Relaxed structures from a DFT study of the asymmetric 27.8° grain boundary (2 -8 7)/(-10 4 1) (Σ13) in L12 Ni3Si

They can include metastable forms and reference structures, such as a clean host or a free molecule. Learned potentials proposed many of the starting structures, and made any amorphous part.

A form of the boundary (279 Ni and 93 Si atoms), relaxed in r2SCAN:
372
Lattice="10.3924 0 0.0046 3.4641 12.4901 0.0022 4.2562 -3.0374 30.2124" pbc="T T T"
Ni 5.196 0 0
Ni 7.522 0.798 0.164
Ni 9.217 7.028 0.151
Ni 9.813 1.616 0.38
Si 11.542 7.841 0.355
Ni 3.426 8.617 0.391
Ni 1.729 2.348 0.457
Ni 4.017 3.215 0.622
Si 5.778 9.438 0.615
Ni 6.318 3.983 0.841
Ni 8.084 10.243 0.791
Ni 8.62 4.801 0.946
Si 10.404 11.057 0.936
Si 1.156 0.148 1.248
Ni 2.831 6.391 1.189
Ni 12.762 11.865 1.181
Ni 10.901 5.624 1.256
Ni 3.467 0.973 1.444
Ni 5.152 7.238 1.484
Si 5.775 1.78 1.591
Ni 7.482 8 1.581
Ni 8.048 2.585 1.801
Ni 9.819 8.758 1.766
Ni 12.127 9.592 1.904
Si 10.377 3.373 1.981
Ni 2.236 4.131 2.026
Ni 4.073 10.304 2.01
Si 4.64 4.969 2.227
Ni 6.351 11.21 2.239
Ni 6.898 5.755 2.387
Ni 8.665 12.041 2.351
Ni 7.514 0.326 2.549
Si 9.235 6.57 2.594
Ni 9.757 1.206 2.837
Ni 11.585 7.351 2.823
Si 3.451 8.141 2.827
Ni 1.702 1.906 2.863
Ni 4.066 2.785 3.019
Ni 5.839 8.988 3.113
Si 8.086 9.763 3.127
Ni 6.399 3.588 3.343
Ni 10.356 10.582 3.276
Ni 8.737 4.372 3.367
Ni 2.963 5.823 3.537
Si 12.686 11.366 3.542
Ni 4.488 12.116 3.551
Si 3.497 0.505 3.781
Ni 11.053 5.138 3.765
Ni 5.193 6.749 3.926
Ni 5.828 1.346 3.97
Ni 7.501 7.405 3.997
Si 8.097 2.118 4.215
Ni 9.783 8.322 4.187
Ni 12.077 9.212 4.291
Si 2.342 3.594 4.397
Ni 3.993 9.89 4.436
Ni 10.466 2.903 4.516
Ni 4.627 4.529 4.75
Ni 6.267 10.906 4.685
Ni 8.604 11.568 4.683
Ni 7.547 -0.175 4.937
Si 6.861 5.343 4.886
Ni 9.188 6.127 5.059
Ni 3.195 7.577 5.1
Ni 1.803 1.17 5.173
Ni 9.861 0.588 5.303
Ni 4.01 2.185 5.387
Si 11.312 6.894 5.37
Si 5.725 8.515 5.434
Ni 7.85 9.257 5.367
Si 10.458 10.135 5.559
Ni 8.49 3.911 5.733
Ni 6.197 3.099 5.867
Ni 2.667 5.344 5.894
Ni 12.716 10.885 6.081
Si 4.622 11.487 6.074
Si 5.795 0.706 6.196
Ni 10.773 4.706 6.435
Ni 4.935 6.566 6.439
Ni 7.94 1.653 6.528
Ni 3.545 -0.007 6.557
Si 10.238 2.357 6.719
Ni 2.104 2.954 6.681
Ni 9.497 8.211 6.721
Ni 12.017 8.633 6.659
Ni 3.951 9.148 6.712
Ni 8.773 10.735 6.87
Si 4.564 4.226 7.113
Ni 6.749 5.218 7.187
Ni 6.379 10.111 7.158
Ni 7.06 7.707 7.332
Ni 7.389 -0.569 7.378
Ni 8.934 5.903 7.416
Ni 11.585 0.754 7.515
Si 13.394 7.016 7.616
Ni 4.779 1.973 7.735
Ni 8.891 3.49 8.043
Si 10.669 9.636 8.09
Ni 12.901 4.731 8.169
Ni 11.059 6.897 8.152
Ni 14.759 10.89 8.262
Ni 9.162 0.883 8.373
Si 4.987 -0.312 8.473
Ni 6.557 3.411 8.646
Si 2.704 2.136 8.709
Ni 4.744 8.323 8.698
Ni 8.329 9.525 8.76
Si 10.647 4.774 8.857
Ni 4.657 5.883 8.851
Ni 12.481 10.963 8.861
Ni 2.778 -0.27 8.994
Ni 6.74 1.056 9.096
Si 8.684 7.329 9.108
Ni 12.596 8.571 9.145
Ni 10.847 2.429 9.194
Ni 4.32 3.588 9.501
Si 6.18 9.871 9.525
Ni 8.236 5.1 9.639
Ni 10.153 11.144 9.669
Si 10.766 -0.026 9.819
Ni 6.498 7.205 9.835
Ni 12.646 6.26 9.902
Ni 4.425 1.215 10.075
Si 8.399 2.487 10.079
Ni 10.274 8.698 10.115
Ni 12.453 3.837 10.361
Ni 14.178 9.943 10.354
Si 6.125 4.971 10.486
Ni 7.887 11.247 10.539
Ni 8.444 0.096 10.588
Ni 10.263 6.326 10.568
Ni 12.468 1.362 10.789
Si 14.313 7.595 10.766
Ni 6.157 2.647 10.922
Ni 10.094 3.923 10.977
Ni 7.954 8.842 11.005
Si 11.962 10.192 11.096
Ni 2.09 -1.059 11.214
Ni 3.913 5.209 11.239
Si 6.168 0.248 11.432
Ni 10.167 1.551 11.515
Ni 8.006 6.506 11.569
Ni 11.99 7.851 11.563
Ni 5.619 8.993 11.637
Si 3.816 2.829 11.767
Ni 7.878 4.097 11.893
Ni 9.68 10.314 11.907
Ni 10.21 -0.857 12.055
Si 11.956 5.391 12.068
Ni 5.64 6.638 12.168
Ni 3.799 0.38 12.253
Ni 7.887 1.692 12.36
Si 9.683 7.926 12.407
Ni 11.866 2.987 12.542
Ni 13.723 9.218 12.603
Ni 5.587 4.235 12.725
Si 7.332 10.467 12.729
Ni 7.906 -0.709 12.859
Ni 9.718 5.463 12.851
Si 11.919 0.569 13.026
Ni 13.702 6.814 12.991
Ni 5.571 1.833 13.155
Ni 7.29 8.121 13.225
Si 9.614 3.129 13.339
Ni 11.398 9.378 13.365
Ni 13.664 4.413 13.495
Ni 15.469 10.642 13.466
Ni 5.584 -0.566 13.657
Si 7.338 5.68 13.672
Ni 9.618 0.752 13.81
Ni 11.394 6.969 13.805
Ni 3.259 2.015 13.971
Si 5.039 8.243 13.977
Ni 7.326 3.261 14.143
Ni 9.073 9.523 14.15
Ni 11.391 4.573 14.345
Si 13.105 10.817 14.301
Ni 5.017 5.865 14.448
Ni 3.287 -0.387 14.503
Si 7.315 0.885 14.619
Ni 9.072 7.116 14.594
Ni 11.355 2.17 14.776
Ni 13.112 8.38 14.808
Si 5.005 3.444 14.947
Ni 6.771 9.709 14.993
Ni 7.331 -1.518 15.105
Ni 9.063 4.727 15.105
Ni 11.355 -0.254 15.218
Si 13.122 6.01 15.264
Ni 5.015 1.074 15.403
Ni 6.771 7.284 15.435
Ni 9.054 2.338 15.617
Si 10.811 8.569 15.592
Ni 14.84 9.841 15.708
Ni 13.109 3.589 15.763
Si 5.021 -1.362 15.909
Ni 6.735 4.882 15.865
Ni 9.054 -0.069 16.06
Ni 10.8 6.193 16.067
Si 13.087 1.211 16.234
Ni 14.867 7.439 16.24
Ni 6.732 2.485 16.405
Ni 8.509 8.702 16.401
Si 10.788 3.775 16.539
Ni 12.542 10.02 16.553
Ni 2.658 -1.188 16.744
Ni 4.463 5.041 16.716
Ni 6.728 0.076 16.845
Si 8.512 6.325 16.871
Ni 10.836 1.333 16.986
Ni 12.555 7.621 17.056
Ni 4.424 2.641 17.219
Si 6.207 8.885 17.184
Ni 8.408 3.992 17.359
Ni 10.22 10.163 17.352
Si 10.794 -1.013 17.482
Ni 12.539 5.219 17.486
Ni 4.403 0.236 17.608
Ni 6.26 6.467 17.669
Si 8.443 1.529 17.804
Ni 10.239 7.762 17.851
Ni 12.486 2.816 18.043
Ni 14.327 9.074 17.958
Si 6.171 4.063 18.142
Ni 7.916 10.312 18.156
Ni 8.446 -0.86 18.304
Ni 10.248 5.357 18.317
Si 14.31 6.625 18.443
Ni 12.507 0.461 18.574
Ni 6.136 1.603 18.648
Ni 10.121 2.948 18.642
Ni 7.959 7.903 18.696
Si 11.959 9.206 18.779
Ni 14.213 4.245 18.971
Ni 16.036 10.513 18.997
Si 6.164 -0.738 19.115
Ni 10.172 0.612 19.205
Ni 8.032 5.531 19.233
Ni 11.969 6.807 19.289
Si 3.813 1.859 19.444
Ni 5.658 8.093 19.422
Ni 7.864 3.128 19.642
Ni 9.682 9.359 19.623
Ni 10.239 -1.793 19.672
Si 12.001 4.483 19.725
Ni 5.674 5.618 19.85
Ni 3.948 -0.488 19.857
Ni 7.852 0.756 20.096
Si 9.728 6.968 20.132
Ni 13.701 8.239 20.136
Ni 5.48 3.195 20.309
Ni 11.629 2.249 20.375
Si 7.36 9.48 20.392
Ni 7.973 -1.69 20.542
Ni 9.89 4.354 20.571
Si 11.946 -0.417 20.685
Ni 13.806 5.866 20.709
Ni 7.279 7.026 21.017
Ni 5.53 0.883 21.066
Si 9.442 2.125 21.103
Ni 11.386 8.398 21.114
Ni 15.348 9.724 21.217
Ni 5.646 -1.509 21.35
Ni 13.469 3.572 21.359
Si 7.479 4.68 21.354
Ni 9.798 -0.071 21.451
Ni 13.382 1.131 21.512
Si 15.422 7.318 21.502
Ni 11.569 6.043 21.565
Si 13.139 9.766 21.738
Ni 8.964 8.571 21.837
Ni 3.367 -1.436 21.949
Ni 5.225 4.723 22.042
Si 7.458 -0.182 22.12
Ni 7.068 2.557 22.058
Ni 9.235 5.964 22.168
Ni 13.347 7.481 22.475
Si 4.733 2.438 22.595
Ni 6.541 8.701 22.696
Ni 9.192 3.551 22.795
Ni 10.737 10.024 22.833
Ni 11.066 1.747 22.879
Ni 11.377 4.236 23.024
Ni 11.748 -0.657 23.053
Si 13.562 5.228 23.097
Ni 9.353 -1.281 23.341
Ni 14.176 0.306 23.499
Ni 8.629 1.243 23.49
Ni 16.022 6.5 23.53
Si 7.888 7.097 23.491
Ni 6.11 0.821 23.552
Ni 10.186 7.801 23.682
Ni 14.581 9.462 23.654
Ni 13.191 2.888 23.772
Ni 7.353 4.749 23.775
Si 12.331 8.748 24.015
Si 13.504 -2.033 24.137
Ni 5.41 -1.43 24.13
Ni 15.459 4.11 24.316
Ni 11.929 6.355 24.343
Ni 9.636 5.543 24.478
Si 7.669 -0.68 24.652
Ni 10.276 0.197 24.844
Si 12.402 0.94 24.777
Si 6.814 2.56 24.84
Ni 14.116 7.269 24.824
Ni 8.265 8.866 24.908
Ni 16.324 8.284 25.038
Ni 14.931 1.877 25.111
Ni 8.939 3.327 25.152
Si 11.265 4.111 25.325
Ni 10.579 9.629 25.274
Ni 9.522 -2.114 25.528
Ni 11.859 -1.451 25.525
Ni 13.499 4.925 25.461
Ni 7.66 6.552 25.695
Ni 14.133 -0.436 25.775
Si 15.784 5.86 25.814
Ni 6.049 0.242 25.92
Ni 8.343 1.132 26.023
Si 10.029 7.336 25.996
Ni 10.625 2.05 26.214
Ni 12.298 8.109 26.241
Ni 12.933 2.705 26.284
Ni 7.073 4.316 26.445
Si 14.629 8.949 26.429
Ni 13.638 -2.662 26.659
Si 5.44 -1.912 26.669
Ni 15.163 3.631 26.674
Ni 9.39 5.082 26.844
Ni 7.77 -1.128 26.935
Ni 11.727 5.866 26.868
Si 10.04 -0.309 27.083
Ni 12.287 0.466 27.097
Ni 14.06 6.669 27.192
Ni 16.424 7.548 27.347
Si 14.675 1.313 27.383
Ni 6.541 2.103 27.388
Ni 8.369 8.248 27.373
Si 8.891 2.885 27.617
Ni 10.613 9.128 27.662
Ni 11.228 3.699 27.823
Ni 9.462 -2.587 27.86
Ni 11.775 -1.756 27.972
Si 13.487 4.486 27.984
Ni 14.053 -0.849 28.2
Ni 15.891 5.324 28.185
Si 7.749 6.081 28.229
Ni 6 -0.138 28.306
Ni 8.307 0.696 28.444
Ni 10.079 6.869 28.41
Ni 10.644 1.454 28.629
Si 12.351 7.674 28.619
Ni 12.974 2.217 28.726
Ni 14.659 8.481 28.766
Ni 5.364 -2.41 29.03
Ni 15.295 3.063 29.022
Ni 7.225 3.83 28.955
Si 16.97 9.306 28.963
Si 7.722 -1.602 29.275
Ni 9.506 4.653 29.265
Ni 10.042 -0.788 29.419
Ni 11.808 5.471 29.369
Si 12.348 0.016 29.596
Ni 14.11 6.239 29.588
Ni 14.7 0.837 29.819
Ni 16.397 7.106 29.754
Ni 8.313 7.838 29.831
Si 6.584 1.613 29.855
Ni 10.605 8.656 30.047
Ni 8.91 2.427 30.06
Si 11.184 3.208 30.212

A form of the boundary (288 Ni and 96 Si atoms), relaxed in r2SCAN:
384
Lattice="10.3924 0 -0.01 3.4641 12.4901 -0.0021 0.5284 -0.2768 31.1296" pbc="T T T"
Ni 5.196 0 0
Ni 6.928 6.245 0
Ni 7.497 0.802 0.15
Si 9.239 7.045 0.183
Ni 9.796 1.626 0.367
Ni 11.567 7.861 0.36
Si 3.466 8.646 0.45
Ni 1.717 2.401 0.455
Ni 4.042 3.207 0.626
Ni 5.79 9.455 0.652
Ni 6.357 4.004 0.801
Si 8.082 10.249 0.796
Ni 8.678 4.791 0.964
Ni 10.392 11.05 0.955
Ni 1.13 0.147 1.239
Ni 10.993 5.605 1.186
Ni 2.907 6.386 1.207
Si 12.693 11.853 1.154
Si 3.46 0.961 1.432
Ni 5.198 7.211 1.418
Ni 5.783 1.764 1.617
Ni 7.5 7.992 1.619
Si 8.081 2.564 1.757
Ni 9.8 8.812 1.767
Ni 10.424 3.373 1.98
Si 2.311 4.148 2.049
Ni 12.094 9.635 1.989
Ni 4 10.411 2.027
Ni 4.622 4.974 2.224
Ni 6.312 11.209 2.296
Si 6.934 5.76 2.395
Ni 8.633 12.002 2.357
Ni 7.5 0.283 2.575
Ni 9.226 6.565 2.573
Si 11.546 7.384 2.746
Ni 9.803 1.116 2.752
Ni 3.43 8.148 2.814
Ni 1.731 1.858 2.851
Ni 4.024 2.731 3.017
Si 5.791 8.962 3.026
Ni 6.315 3.542 3.232
Ni 8.055 9.752 3.208
Ni 8.643 4.317 3.352
Si 10.413 10.555 3.369
Ni 10.914 5.17 3.635
Ni 2.842 5.922 3.589
Ni 12.737 11.373 3.634
Si 4.61 12.154 3.652
Ni 5.22 6.758 3.794
Ni 3.488 0.503 3.856
Si 5.755 1.293 4.028
Ni 8.004 2.092 4.123
Ni 7.542 7.501 4.075
Ni 9.871 8.327 4.154
Si 10.392 2.885 4.358
Ni 2.219 3.639 4.404
Ni 4.134 9.858 4.361
Ni 12.217 9.135 4.456
Si 4.633 4.491 4.609
Ni 8.727 11.548 4.693
Ni 6.969 5.287 4.828
Ni 6.398 10.791 4.776
Si 9.24 6.072 5.003
Ni 10.957 12.344 5.007
Ni 9.753 0.771 5.167
Ni 11.592 6.93 5.24
Si 3.484 7.63 5.174
Ni 1.699 1.392 5.282
Ni 4.026 2.331 5.434
Ni 5.831 8.555 5.497
Si 8.068 9.225 5.532
Ni 6.339 3.057 5.737
Ni 8.722 3.774 5.739
Ni 10.426 10.075 5.772
Ni 2.912 5.343 5.89
Ni 4.372 11.603 5.946
Ni 11.009 4.638 6.117
Ni 5.185 6.269 6.125
Si 3.493 0.054 6.223
Si 12.527 10.917 6.151
Ni 5.64 0.836 6.449
Si 8.016 1.586 6.451
Ni 9.683 7.856 6.529
Ni 7.366 7.12 6.648
Ni 3.892 9.352 6.708
Si 2.332 3.075 6.777
Ni 8.544 10.898 6.914
Ni 10.483 2.429 6.964
Ni 4.561 4.181 7.144
Si 6.948 4.776 7.116
Ni 11.994 8.707 7.118
Ni 9.062 5.603 7.31
Ni 6.093 10.477 7.301
Ni 9.75 0.194 7.541
Si 11.406 6.447 7.513
Ni 3.357 6.989 7.492
Ni 10.714 12.003 7.495
Ni 1.798 0.607 7.582
Ni 4.097 2.014 7.934
Si 5.608 8.171 7.858
Ni 8.408 3.227 8.072
Ni 2.35 4.821 8.21
Ni 10.052 9.653 8.247
Si 4.097 11.031 8.426
Ni 5.746 5.997 8.503
Ni 7.634 12.211 8.555
Ni 6.076 3.445 8.8
Si 7.781 9.805 8.78
Si 8.249 1.029 8.925
Ni 9.896 7.272 8.915
Ni 12.189 10.752 8.905
Ni 1.884 2.486 8.976
Ni 10.379 4.613 8.958
Ni 3.555 8.76 8.979
Ni 6.014 1.074 9.344
Ni 7.522 7.599 9.251
Si 3.73 6.11 9.549
Ni 10.009 2.339 9.598
Si 11.706 8.633 9.629
Ni 3.822 3.739 9.748
Ni 7.865 5.089 9.664
Ni 5.632 9.847 9.714
Si 9.692 11.325 9.777
Ni 5.567 12.31 9.763
Ni 11.835 6.268 10.044
Ni 10.068 -0.018 10.072
Si 3.741 1.4 10.191
Ni 5.345 7.543 10.317
Ni 7.722 2.648 10.437
Ni 9.258 9.029 10.463
Si 1.44 3.928 10.657
Ni 7.47 11.132 10.723
Ni 5.524 5.113 10.769
Ni 3.232 10.179 10.772
Ni 7.759 0.159 10.928
Si 9.443 6.371 10.917
Ni 1.282 1.548 11.136
Ni 3.073 7.757 11.138
Ni 5.452 2.706 11.203
Ni 9.511 4.052 11.283
Ni 11.223 10.269 11.307
Si 7.135 8.917 11.351
Ni 3.134 5.305 11.601
Ni 7.223 6.599 11.607
Ni 5.467 0.313 11.677
Si 4.831 11.525 11.713
Ni 11.12 7.861 11.763
Si 9.476 1.637 11.878
Ni 3.136 2.894 11.988
Si 7.189 4.2 12.15
Ni 4.923 9.144 12.061
Ni 3.122 0.458 12.32
Ni 11.198 5.492 12.349
Ni 9.008 10.459 12.4
Ni 12.913 11.77 12.407
Si 4.865 6.729 12.511
Ni 7.18 1.779 12.674
Ni 8.904 8.029 12.697
Ni 11.233 3.111 12.889
Si 12.943 9.321 12.869
Ni 4.862 4.311 12.989
Ni 6.629 10.592 13.02
Ni 8.893 5.624 13.122
Si 10.649 11.891 13.193
Ni 2.493 6.941 13.339
Ni 0.846 0.68 13.358
Si 4.884 1.939 13.437
Ni 6.602 8.152 13.508
Ni 8.906 3.237 13.582
Ni 10.743 9.393 13.626
Si 2.56 4.505 13.809
Ni 4.283 10.74 13.832
Ni 6.596 5.775 13.906
Ni 8.26 12.144 13.968
Si 10.63 7.072 14.137
Ni 8.912 0.853 14.151
Ni 2.643 2.051 14.235
Ni 4.279 8.335 14.272
Ni 6.603 3.39 14.426
Si 8.326 9.604 14.47
Ni 10.598 4.706 14.608
Ni 12.372 10.918 14.64
Ni 4.284 5.942 14.725
Si 6.027 12.19 14.757
Ni 6.601 0.994 14.938
Ni 8.326 7.193 14.947
Si 10.638 2.285 15.071
Ni 4.298 3.546 15.249
Ni 12.4 8.525 15.164
Ni 6.016 9.754 15.258
Ni 10.031 11.046 15.317
Si 8.33 4.833 15.389
Ni 10.642 -0.137 15.555
Ni 12.374 6.108 15.555
Si 6.025 7.383 15.741
Ni 4.323 1.17 15.814
Ni 8.339 2.462 15.873
Ni 10.057 8.67 15.882
Ni 1.955 3.692 15.966
Si 3.717 9.932 16.059
Ni 6.029 5.023 16.183
Ni 7.754 11.223 16.192
Si 8.328 0.026 16.373
Ni 10.071 6.274 16.405
Ni 1.983 1.298 16.49
Ni 3.757 7.51 16.522
Si 6.029 2.612 16.661
Ni 7.752 8.826 16.704
Ni 10.076 3.882 16.858
Ni 11.712 10.165 16.895
Si 3.725 5.144 16.993
Ni 5.443 11.364 16.979
Ni 6.095 0.072 17.162
Ni 7.759 6.441 17.224
Ni 10.072 1.477 17.298
Si 11.795 7.711 17.321
Ni 3.612 2.823 17.504
Ni 5.449 8.979 17.548
Ni 7.753 4.064 17.622
Si 9.471 10.277 17.693
Ni 11.862 5.275 17.792
Ni 13.509 11.536 17.772
Si 3.705 0.325 17.937
Ni 5.462 6.592 18.008
Ni 7.726 1.624 18.11
Ni 9.493 7.905 18.141
Ni 3.121 9.105 18.241
Si 1.412 2.896 18.261
Ni 5.451 4.187 18.434
Ni 7.175 10.437 18.456
Si 9.49 5.488 18.619
Ni 1.442 0.447 18.723
Ni 5.347 1.758 18.73
Ni 3.157 6.724 18.781
Ni 11.233 11.758 18.81
Si 7.166 8.016 18.981
Ni 9.432 3.073 19.069
Ni 11.219 9.322 19.142
Si 4.879 10.579 19.253
Si 9.523 0.691 19.417
Ni 3.235 4.355 19.367
Ni 7.132 5.617 19.523
Ni 11.221 6.911 19.529
Ni 8.888 11.903 19.453
Ni 3.132 1.947 19.823
Si 7.22 3.3 19.779
Ni 4.844 8.164 19.847
Ni 8.903 9.51 19.927
Ni 11.282 4.459 19.993
Ni 13.073 10.668 19.994
Si 4.912 5.845 20.213
Ni 6.596 12.057 20.202
Ni 6.885 1.084 20.407
Ni 11.122 2.037 20.358
Ni 8.83 7.104 20.361
Si 12.915 8.288 20.473
Ni 5.097 3.188 20.667
Ni 6.633 9.568 20.693
Ni 9.01 4.674 20.813
Si 10.613 10.816 20.939
Ni 2.52 5.949 21.086
Ni 4.287 12.235 21.058
Ni 8.788 -0.094 21.367
Si 4.663 0.892 21.353
Ni 8.723 2.37 21.416
Ni 10.532 8.478 21.382
Si 2.649 3.583 21.501
Ni 6.49 7.127 21.466
Ni 4.346 9.877 21.532
Si 10.625 6.106 21.581
Ni 8.341 11.142 21.786
Ni 6.833 4.617 21.879
Ni 2.166 1.464 22.225
Ni 10.8 3.457 22.151
Ni 4.459 4.944 22.215
Ni 3.975 7.603 22.172
Ni 12.471 9.73 22.154
Si 6.106 11.187 22.205
Ni 8.279 8.771 22.331
Si 6.573 2.411 22.35
Ni 6.721 0.005 22.576
Ni 8.609 6.219 22.627
Si 10.258 1.186 22.704
Ni 4.303 2.563 22.884
Ni 12.005 7.396 22.92
Ni 5.947 8.99 23.059
Ni 10.258 10.203 23.196
Si 8.747 4.045 23.272
Ni 12.557 11.61 23.548
Ni 3.641 0.214 23.635
Ni 10.998 5.227 23.638
Si 2.949 5.769 23.617
Ni 4.604 12.022 23.589
Ni 8.262 1.739 23.829
Ni 5.293 6.614 23.82
Ni 2.361 3.51 24.013
Si 7.407 7.44 24.015
Ni 9.794 8.035 23.987
Ni 5.811 1.319 24.216
Ni 3.872 9.787 24.167
Ni 10.462 2.864 24.422
Si 12.023 9.141 24.353
Ni 6.989 5.096 24.482
Ni 4.671 4.36 24.601
Si 6.339 10.63 24.679
Ni 8.715 11.38 24.681
Si 10.862 12.163 24.908
Si 1.828 1.299 24.979
Ni 9.169 5.947 25.005
Ni 3.345 7.578 25.013
Ni 9.983 0.613 25.185
Ni 11.443 6.874 25.24
Ni 3.929 2.142 25.358
Ni 5.633 8.442 25.391
Ni 8.016 9.16 25.393
Si 6.287 2.992 25.598
Ni 8.524 3.661 25.633
Ni 10.329 9.885 25.696
Ni 12.656 10.824 25.848
Ni 2.763 5.286 25.89
Si 10.871 4.586 25.957
Ni 4.602 11.445 25.963
Ni 3.398 -0.128 26.123
Si 5.115 6.144 26.127
Ni 7.386 6.929 26.302
Ni 5.628 0.669 26.437
Ni 7.957 1.425 26.354
Si 9.722 7.725 26.521
Ni 2.138 3.082 26.675
Ni 12.136 8.577 26.727
Ni 10.221 2.358 26.769
Si 3.963 9.332 26.772
Ni 4.484 3.889 26.976
Ni 6.35 10.125 27.008
Ni 6.813 4.715 27.055
Si 8.6 10.923 27.102
Ni 9.135 5.458 27.337
Ni 10.867 11.713 27.274
Si 9.745 0.062 27.478
Ni 1.618 0.843 27.496
Ni 11.513 6.295 27.541
Ni 3.441 7.046 27.495
Si 3.942 1.661 27.761
Ni 5.711 7.899 27.778
Ni 6.3 2.464 27.922
Ni 8.04 8.674 27.898
Si 8.564 3.255 28.104
Ni 10.331 9.485 28.113
Ni 10.925 4.068 28.317
Ni 12.624 10.358 28.279
Si 2.809 4.833 28.384
Ni 4.552 11.101 28.378
Ni 5.129 5.651 28.557
Ni 6.855 11.933 28.555
Si 7.421 6.456 28.735
Ni 5.722 0.214 28.773
Ni 8.042 1.008 28.835
Ni 9.733 7.243 28.906
Ni 10.355 1.805 29.103
Ni 2.261 2.581 29.141
Si 12.044 8.068 29.081
Ni 3.931 8.843 29.151
Ni 4.555 3.404 29.363
Si 6.274 9.652 29.373
Ni 6.854 4.225 29.511
Ni 8.572 10.452 29.513
Ni 9.157 5.005 29.712
Si 10.895 11.256 29.698
Ni 11.447 5.83 29.923
Ni 3.362 6.611 29.944
Ni 13.225 12.069 29.891
Si 1.662 0.363 29.976
Ni 3.962 1.166 30.175
Ni 5.676 7.425 30.166
Si 6.273 1.967 30.334
Ni 7.998 8.213 30.329
Ni 8.565 2.761 30.478
Ni 10.313 9.01 30.505
Si 10.889 3.57 30.681
Ni 12.638 9.815 30.675
Ni 2.787 4.355 30.77
Ni 4.559 10.591 30.764
Si 5.116 5.171 30.947
Ni 6.858 11.414 30.981
